Relaxed structures: Fd-3m LuRh2(110) on Pnma Cr3C2(001)

3 cells of LuRh2(110) on 8 of Cr3C2(001), with [1-10] along [100]; the film is strained by +4.0% and +0.7% in the plane and −1.5% along its normal. The learned potential PET-MAD placed the film on the substrate, for up to three pairs of terminations. DFT then relaxed up to 6 Å on each side of the interface, with the rest of the substrate held and the rest of the film rigid, and the same atoms of each slab alone.

The interface (64 C, 96 Cr, 30 Lu and 60 Rh atoms), relaxed in r2SCAN+rVV10:
250
Lattice="0 5.4321 0 -22.3183 0 0 0 0 38.4" pbc="T T F"
C -20.23 3.154 7.667
C -17.441 3.154 7.667
C -14.651 3.154 7.667
C -11.861 3.154 7.667
C -9.071 3.154 7.667
C -6.281 3.154 7.667
C -3.492 3.154 7.667
C -0.702 3.154 7.667
Cr -21.625 1.8 7.828
Cr -18.835 1.8 7.828
Cr -16.045 1.8 7.828
Cr -13.255 1.8 7.828
Cr -10.465 1.8 7.828
Cr -7.676 1.8 7.828
Cr -4.886 1.8 7.828
Cr -2.096 1.8 7.828
Cr -21.624 4.395 8.21
Cr -18.834 4.395 8.21
Cr -16.044 4.395 8.21
Cr -13.254 4.395 8.21
Cr -10.464 4.395 8.21
Cr -7.675 4.395 8.21
Cr -4.885 4.395 8.21
Cr -2.095 4.395 8.21
C -20.228 0.463 8.398
C -17.439 0.463 8.398
C -14.649 0.463 8.398
C -11.859 0.463 8.398
C -9.069 0.463 8.398
C -6.279 0.463 8.398
C -3.49 0.463 8.398
C -0.7 0.463 8.398
Cr -20.226 2.804 9.756
Cr -17.436 2.804 9.756
Cr -14.647 2.804 9.756
Cr -11.857 2.804 9.756
Cr -9.067 2.804 9.756
Cr -6.277 2.804 9.756
Cr -3.488 2.804 9.756
Cr -0.698 2.804 9.756
Cr -21.624 0.763 9.972
Cr -18.834 0.763 9.972
Cr -16.044 0.763 9.972
Cr -13.255 0.763 9.972
Cr -10.465 0.763 9.972
Cr -7.675 0.763 9.972
Cr -4.885 0.763 9.972
Cr -2.095 0.763 9.972
C -21.622 4.19 10.201
C -18.832 4.19 10.201
C -16.042 4.19 10.201
C -13.252 4.19 10.201
C -10.462 4.19 10.201
C -7.673 4.19 10.201
C -4.883 4.19 10.201
C -2.093 4.19 10.201
C -20.228 1.323 11.335
C -17.438 1.323 11.335
C -14.648 1.323 11.335
C -11.858 1.323 11.335
C -9.069 1.323 11.335
C -6.279 1.323 11.335
C -3.489 1.323 11.335
C -0.699 1.323 11.335
Cr -20.228 4.733 11.555
Cr -17.438 4.733 11.555
Cr -14.649 4.733 11.555
Cr -11.859 4.733 11.555
Cr -9.069 4.733 11.555
Cr -6.279 4.733 11.555
Cr -3.49 4.733 11.555
Cr -0.7 4.733 11.555
Cr -21.623 2.659 11.933
Cr -18.833 2.659 11.933
Cr -16.043 2.659 11.933
Cr -13.254 2.659 11.933
Cr -10.464 2.659 11.933
Cr -7.674 2.659 11.933
Cr -4.884 2.659 11.933
Cr -2.094 2.659 11.933
C -21.634 4.905 13.08
C -18.842 4.918 13.073
C -16.039 4.887 13.055
C -13.243 4.905 13.077
C -10.467 4.898 13.082
C -7.678 4.898 13.076
C -4.877 4.896 13.087
C -2.093 4.892 13.088
Cr -17.449 1.025 13.341
Cr -14.627 1.016 13.337
Cr -20.245 1.029 13.351
Cr -11.855 1.024 13.361
Cr -9.076 1.019 13.366
Cr -6.279 1.012 13.359
Cr -3.479 1.023 13.367
Cr -0.707 1.028 13.368
Cr -17.446 3.731 13.857
Cr -14.635 3.717 13.86
Cr -11.859 3.75 13.913
Cr -9.075 3.744 13.905
Cr -6.275 3.736 13.897
Cr -3.487 3.74 13.92
Cr -20.24 3.753 13.891
Cr -0.7 3.755 13.924
C -18.84 2.196 14.149
C -21.631 2.19 14.195
C -16.038 2.159 14.163
C -13.252 2.182 14.189
C -10.473 2.19 14.182
C -7.678 2.188 14.158
C -4.874 2.18 14.178
C -2.09 2.176 14.216
Cr -16.016 0.01 15.181
Cr -18.838 5.407 15.271
Cr -13.267 5.403 15.32
Cr -7.691 5.376 15.304
Cr -4.893 5.354 15.342
Cr -21.621 5.403 15.351
Cr -10.47 5.361 15.374
Cr -2.08 5.379 15.403
Cr -14.671 2.037 15.693
Cr -11.868 2.046 15.712
Cr -9.106 2.045 15.706
Cr -6.256 2.03 15.692
Cr -3.484 2.015 15.741
Cr -20.207 2.073 15.687
Cr -17.413 2.082 15.677
Cr -0.702 2.057 15.738
C -20.213 4.042 15.938
C -17.509 4.049 15.853
C -6.26 4.03 15.929
C -14.63 4.085 15.856
C -11.876 4.01 15.982
C -9.091 4.008 15.99
C -3.485 3.991 15.952
C -0.698 4.055 16.02
C -18.772 1.4 16.913
C -7.682 1.377 16.886
C -10.485 1.362 17.025
C -4.903 1.37 17.014
C -21.548 1.489 17.042
C -13.3 1.487 17.033
Cr -16.053 3.625 17.036
C -2.103 1.344 17.058
Cr -17.272 0.131 17.175
C -16.06 1.699 17.222
Cr -7.613 3.445 17.184
Cr -13.329 3.507 17.246
Cr -10.494 3.404 17.332
Cr -4.908 3.419 17.332
Cr -2.128 3.4 17.267
Cr -21.566 3.486 17.265
Cr -18.843 3.476 17.335
Cr -20.14 0.14 17.358
Cr -11.976 0.101 17.379
Cr -9.017 0.095 17.414
Cr -3.586 5.406 17.407
Cr -6.353 0.104 17.464
Cr -0.571 0.177 17.494
Cr -14.729 0.235 17.562
Rh -20.669 1.952 19.148
Rh -5.323 1.555 19.193
Rh -13.078 1.819 19.192
Rh -13.076 4.501 19.419
Lu -15.856 3.03 19.508
Rh -6.029 4.178 19.474
Rh -20.583 4.598 19.468
Lu -18.005 0.385 19.608
Lu -2.592 1.013 19.615
Rh -3.499 3.708 19.63
Lu -10.503 0.508 19.678
Lu -8.624 3.171 19.687
Lu -0.806 3.554 19.735
Rh -7.709 0.5 20.387
Rh -14.963 0.391 20.535
Rh -0.05 0.665 20.64
Rh -18.771 3.116 20.56
Rh -11.291 3.18 20.63
Lu -4.812 0.313 21.821
Rh -16.864 1.769 21.867
Lu -6.542 3.011 21.941
Rh -16.843 4.485 21.859
Rh -2.067 4.754 21.94
Lu -19.742 0.486 22.021
Lu -12.358 0.484 22.033
Rh -9.425 1.817 22.038
Rh -1.902 2.084 22.005
Lu -14.024 3.159 21.953
Rh -9.427 4.569 21.981
Lu -21.35 3.18 22.059
Rh -3.931 3.202 23.047
Rh -7.436 0.434 23.053
Rh -14.992 0.455 23.139
Rh -18.716 3.172 23.148
Rh -0.133 0.514 23.191
Rh -11.337 3.212 23.164
Lu -17.772 0.476 24.455
Lu -10.333 0.476 24.455
Lu -2.893 0.476 24.455
Rh -20.586 1.832 24.453
Rh -13.147 1.832 24.453
Rh -5.707 1.832 24.453
Lu -15.961 3.194 24.454
Lu -8.521 3.194 24.454
Lu -1.082 3.194 24.454
Rh -20.586 4.55 24.452
Rh -13.146 4.55 24.452
Rh -5.707 4.55 24.452
Rh -15.006 0.477 25.738
Rh -7.566 0.477 25.738
Rh -0.127 0.477 25.738
Rh -18.727 3.193 25.738
Rh -11.288 3.193 25.738
Rh -3.848 3.193 25.738
Rh -16.866 1.834 27.022
Rh -9.427 1.834 27.022
Rh -1.987 1.834 27.022
Rh -16.867 4.55 27.025
Rh -9.428 4.55 27.025
Rh -1.989 4.55 27.025
Lu -19.676 0.474 27.084
Lu -12.236 0.474 27.084
Lu -4.797 0.474 27.084
Lu -21.498 3.187 27.085
Lu -14.059 3.187 27.085
Lu -6.619 3.187 27.085
Rh -15.01 0.473 28.291
Rh -7.57 0.473 28.291
Rh -0.131 0.473 28.291
Rh -18.723 3.188 28.289
Rh -11.284 3.188 28.289
Rh -3.844 3.188 28.289
Rh -20.585 1.829 29.548
Rh -13.146 1.829 29.548
Rh -5.707 1.829 29.548
Rh -20.589 4.546 29.546
Rh -13.149 4.546 29.546
Rh -5.71 4.546 29.546
Lu -17.863 0.467 29.761
Lu -10.423 0.467 29.761
Lu -2.984 0.467 29.761
Lu -15.871 3.187 29.758
Lu -8.432 3.187 29.758
Lu -0.993 3.187 29.758
Rh -15.275 0.477 30.756
Rh -7.835 0.477 30.756
Rh -0.396 0.477 30.756
Rh -18.458 3.188 30.753
Rh -11.018 3.188 30.753
Rh -3.579 3.188 30.753

The strained slab of Fd-3m LuRh2(110) alone (30 Lu and 60 Rh atoms), relaxed in r2SCAN+rVV10:
90
Lattice="0 5.4321 0 -22.3183 0 0 0 0 25.6" pbc="T T F"
Lu -17.899 0.53 7.216
Lu -10.46 0.53 7.216
Lu -3.021 0.53 7.216
Lu -15.875 3.246 7.217
Lu -8.435 3.246 7.217
Lu -0.996 3.246 7.217
Rh -20.607 1.888 7.285
Rh -13.167 1.888 7.285
Rh -5.728 1.888 7.285
Rh -20.607 4.604 7.285
Rh -13.168 4.604 7.285
Rh -5.728 4.604 7.285
Rh -15.169 0.53 8.154
Rh -7.729 0.53 8.154
Rh -0.29 0.53 8.154
Rh -18.605 3.247 8.153
Rh -11.166 3.247 8.153
Rh -3.727 3.247 8.153
Lu -19.782 0.529 9.626
Lu -12.342 0.529 9.626
Lu -4.903 0.529 9.626
Rh -16.886 1.89 9.609
Rh -9.446 1.89 9.609
Rh -2.007 1.89 9.609
Lu -21.431 3.245 9.626
Lu -13.992 3.245 9.626
Lu -6.553 3.245 9.626
Rh -16.888 4.606 9.609
Rh -9.449 4.606 9.609
Rh -2.009 4.606 9.609
Rh -14.999 0.53 10.791
Rh -7.559 0.53 10.791
Rh -0.12 0.53 10.791
Rh -18.776 3.245 10.79
Rh -11.337 3.245 10.79
Rh -3.897 3.245 10.79
Lu -17.793 0.531 12.114
Lu -10.353 0.531 12.114
Lu -2.914 0.531 12.114
Rh -20.607 1.887 12.112
Rh -13.167 1.887 12.112
Rh -5.728 1.887 12.112
Lu -15.981 3.249 12.113
Lu -8.542 3.249 12.113
Lu -1.103 3.249 12.113
Rh -20.606 4.605 12.111
Rh -13.167 4.605 12.111
Rh -5.727 4.605 12.111
Rh -15.027 0.532 13.397
Rh -7.587 0.532 13.397
Rh -0.148 0.532 13.397
Rh -18.748 3.248 13.397
Rh -11.308 3.248 13.397
Rh -3.869 3.248 13.397
Lu -19.697 0.53 14.742
Lu -12.257 0.53 14.742
Lu -4.818 0.53 14.742
Rh -16.887 1.889 14.68
Rh -9.447 1.889 14.68
Rh -2.008 1.889 14.68
Lu -21.518 3.243 14.744
Lu -14.079 3.243 14.744
Lu -6.64 3.243 14.744
Rh -16.888 4.606 14.684
Rh -9.449 4.606 14.684
Rh -2.009 4.606 14.684
Rh -15.03 0.528 15.95
Rh -7.591 0.528 15.95
Rh -0.151 0.528 15.95
Rh -18.744 3.243 15.947
Rh -11.304 3.243 15.947
Rh -3.865 3.243 15.947
Rh -20.606 1.884 17.206
Rh -13.167 1.884 17.206
Rh -5.727 1.884 17.206
Rh -20.61 4.601 17.205
Rh -13.17 4.601 17.205
Rh -5.731 4.601 17.205
Lu -17.883 0.522 17.419
Lu -10.444 0.522 17.419
Lu -3.004 0.522 17.419
Lu -15.892 3.242 17.416
Lu -8.453 3.242 17.416
Lu -1.013 3.242 17.416
Rh -15.295 0.532 18.415
Rh -7.856 0.532 18.415
Rh -0.416 0.532 18.415
Rh -18.478 3.244 18.412
Rh -11.039 3.244 18.412
Rh -3.599 3.244 18.412
